Relaxed crystal structures

FeAuSi2 (R-3m), relaxed in r2SCAN:
{"group": "R-3m", "cell": {"a": 2.87, "c": 24.743}, "sites": [["Fe", "3a", 0, 0, 0], ["Au", "3b", 0, 0, 0.5], ["Si", "6c", 0, 0, 0.4014]]}

FeAuSi2 (P4/mmm), relaxed in r2SCAN:
{"group": "P4/mmm", "cell": {"a": 2.709, "c": 7.726}, "sites": [["Fe", "1a", 0, 0, 0], ["Au", "1d", 0.5, 0.5, 0.5], ["Si", "2h", 0.5, 0.5, 0.1827]]}

FeAuSi2 (P4/mmm), relaxed in r2SCAN:
{"group": "P4/mmm", "cell": {"a": 2.932, "c": 6.249}, "sites": [["Fe", "1a", 0, 0, 0], ["Au", "1b", 0, 0, 0.5], ["Si", "2h", 0.5, 0.5, 0.2028]]}

FeAuSi2 (P4/mmm), relaxed in r2SCAN:
{"group": "P4/mmm", "cell": {"a": 2.722, "c": 140.404}, "sites": [["Fe", "1a", 0, 0, 0], ["Fe", "2g", 0, 0, 0.0361], ["Fe", "2g", 0, 0, 0.0722], ["Fe", "2g", 0, 0, 0.1083], ["Fe", "2g", 0, 0, 0.1445], ["Fe", "2g", 0, 0, 0.1806], ["Fe", "2g", 0, 0, 0.2167], ["Fe", "2g", 0, 0, 0.2528], ["Fe", "2g", 0, 0, 0.2889], ["Fe", "2g", 0, 0, 0.3249], ["Si", "2h", 0.5, 0.5, 0.0097], ["Si", "2h", 0.5, 0.5, 0.0264], ["Si", "2h", 0.5, 0.5, 0.0458], ["Si", "2h", 0.5, 0.5, 0.0625], ["Si", "2h", 0.5, 0.5, 0.0819], ["Si", "2h", 0.5, 0.5, 0.0986], ["Si", "2h", 0.5, 0.5, 0.1181], ["Si", "2h", 0.5, 0.5, 0.1347], ["Si", "2h", 0.5, 0.5, 0.1542], ["Si", "2h", 0.5, 0.5, 0.1708], ["Si", "2h", 0.5, 0.5, 0.1903], ["Si", "2h", 0.5, 0.5, 0.207], ["Si", "2h", 0.5, 0.5, 0.2264], ["Si", "2h", 0.5, 0.5, 0.2431], ["Si", "2h", 0.5, 0.5, 0.2625], ["Si", "2h", 0.5, 0.5, 0.2792], ["Si", "2h", 0.5, 0.5, 0.2986], ["Si", "2h", 0.5, 0.5, 0.3153], ["Si", "2h", 0.5, 0.5, 0.3351], ["Au", "2h", 0.5, 0.5, 0.3522], ["Au", "2g", 0, 0, 0.3689], ["Au", "2h", 0.5, 0.5, 0.3854], ["Au", "2g", 0, 0, 0.4017], ["Au", "2h", 0.5, 0.5, 0.4181], ["Au", "2g", 0, 0, 0.4345], ["Au", "2h", 0.5, 0.5, 0.4509], ["Au", "2g", 0, 0, 0.4672], ["Au", "2h", 0.5, 0.5, 0.4836], ["Au", "1b", 0, 0, 0.5]]}

FeAuSi2 (P21), relaxed in r2SCAN:
{"group": "P2_1", "cell": {"a": 6.26, "b": 7.796, "c": 22.751, "beta": 92.7}, "sites": [["Fe", "2a", 0.9577, -0.001, 0.9912], ["Fe", "2a", 0.4597, 0.3109, 0.0151], ["Fe", "2a", 0.684, -0.0015, 0.1418], ["Fe", "2a", 0.6, 0.4985, 0.1244], ["Fe", "2a", 0.1823, 0.6866, 0.1178], ["Fe", "2a", 0.1017, 0.1871, 0.1483], ["Fe", "2a", 0.238, -0.0001, 0.2553], ["Fe", "2a", 0.328, 0.4972, 0.2737], ["Fe", "2a", 0.7416, 0.3072, 0.2796], ["Fe", "2a", 0.8246, 0.8075, 0.25], ["Si", "2a", 0.6475, 0.0478, 0.0403], ["Si", "2a", 0.1268, 0.2262, 0.0446], ["Si", "2a", 0.6814, 0.5477, 0.0278], ["Si", "2a", 0.19, 0.7716, 0.0209], ["Si", "2a", 0.9938, 0.9497, 0.0927], ["Si", "2a", 0.5156, 0.771, 0.0884], ["Si", "2a", 0.9611, 0.4494, 0.1055], ["Si", "2a", 0.4518, 0.226, 0.1122], ["Si", "2a", 0.291, 0.4509, 0.1735], ["Si", "2a", 0.7681, 0.2715, 0.1778], ["Si", "2a", 0.3223, 0.9487, 0.1605], ["Si", "2a", 0.8325, 0.725, 0.1541], ["Si", "2a", 0.9278, 0.0518, 0.3022], ["Si", "2a", 0.4128, 0.223, 0.3076], ["Si", "2a", 0.9664, 0.5494, 0.2953], ["Si", "2a", 0.4757, 0.7745, 0.2882], ["Si", "2a", 0.6367, 0.5484, 0.227], ["Si", "2a", 0.1583, 0.7251, 0.2219], ["Si", "2a", 0.5998, 0.0447, 0.238], ["Si", "2a", 0.0935, 0.2745, 0.2454], ["Au", "2a", 0.9477, 0.1443, 0.4083], ["Au", "2a", 0.4981, 0.1968, 0.4198], ["Au", "2a", 0.7835, 0.8171, 0.3665], ["Au", "2a", 0.2713, 0.9161, 0.3671], ["Au", "2a", 0.2046, 0.4413, 0.3832], ["Au", "2a", 0.747, 0.463, 0.3841], ["Au", "2a", 0.4683, 0.6805, 0.4416], ["Au", "2a", 0.0213, 0.6845, 0.4624], ["Au", "2a", 0.7273, 0.9277, 0.4889], ["Au", "2a", 0.7356, 0.4673, 0.5101]]}

FeAuSi2 (C2221), relaxed in r2SCAN:
{"group": "C222_1", "cell": {"a": 5.905, "b": 6.353, "c": 6.254}, "sites": [["Fe", "4b", 0, 0.1451, 0.25], ["Au", "4a", 0.3807, 0, 0], ["Si", "8c", 0.2076, 0.138, 0.6276]]}

FeAuSi2 (P2/c), relaxed in r2SCAN:
{"group": "P2/c", "cell": {"a": 74.946, "b": 2.729, "c": 5.351, "beta": 88.68}, "sites": [["Fe", "4g", 0.0339, 0.5, 0.2391], ["Fe", "4g", 0.1018, 0.5, 0.2172], ["Fe", "4g", 0.1697, 0.5, 0.1954], ["Fe", "4g", 0.2375, 0.5001, 0.1735], ["Fe", "4g", 0.3052, 0.5008, 0.1517], ["Si", "4g", 0.0156, 0, 0.995], ["Si", "4g", 0.0523, 0, 0.9832], ["Si", "4g", 0.0835, 0, 0.9731], ["Si", "4g", 0.1201, 0, 0.9613], ["Si", "4g", 0.1513, 0, 0.9513], ["Si", "4g", 0.188, 0, 0.9395], ["Si", "4g", 0.2192, 0, 0.9294], ["Si", "4g", 0.2559, -0.0001, 0.9176], ["Si", "4g", 0.2871, -0.0002, 0.9076], ["Si", "4g", 0.3245, 0.0057, 0.8958], ["Au", "4g", 0.3561, 0.1953, 0.8825], ["Au", "4g", 0.3884, 0.2749, 0.1937], ["Au", "4g", 0.4205, 0.2432, 0.4951], ["Au", "4g", 0.4523, 0.2514, 0.7972], ["Au", "4g", 0.4841, 0.2499, 0.099]]}

FeAuSi2 (Cc), relaxed in r2SCAN:
{"group": "Cc", "cell": {"a": 90.215, "b": 2.723, "c": 5.355, "beta": 91.28}, "sites": [["Fe", "4a", 0, -0.0008, 0], ["Fe", "4a", 0.0563, 0, 0.0213], ["Fe", "4a", 0.1127, 0, 0.0426], ["Fe", "4a", 0.169, 0, 0.0638], ["Fe", "4a", 0.2254, -0.0001, 0.0851], ["Fe", "4a", 0.2817, -0.0008, 0.1063], ["Au", "4a", 0.3239, 0.3068, 0.8687], ["Au", "4a", 0.3508, 0.2303, 0.2016], ["Au", "4a", 0.3775, 0.2551, 0.5241], ["Au", "4a", 0.404, 0.2443, 0.8441], ["Au", "4a", 0.4309, 0.2709, 0.5431], ["Au", "4a", 0.4577, 0.1936, 0.2304], ["Si", "4a", 0.015, 0.4998, 0.2557], ["Si", "4a", 0.041, 0.4999, 0.2655], ["Si", "4a", 0.0715, 0.5, 0.277], ["Si", "4a", 0.0974, 0.5, 0.2868], ["Si", "4a", 0.1279, 0.5, 0.2983], ["Si", "4a", 0.1538, 0.5, 0.3081], ["Si", "4a", 0.1843, 0.5, 0.8196], ["Si", "4a", 0.2102, 0.5, 0.8294], ["Si", "4a", 0.2407, 0.5001, 0.8409], ["Si", "4a", 0.2667, 0.5002, 0.8507], ["Si", "4a", 0.2977, 0.4941, 0.8625], ["Si", "4a", 0.484, 0.0057, 0.2442]]}
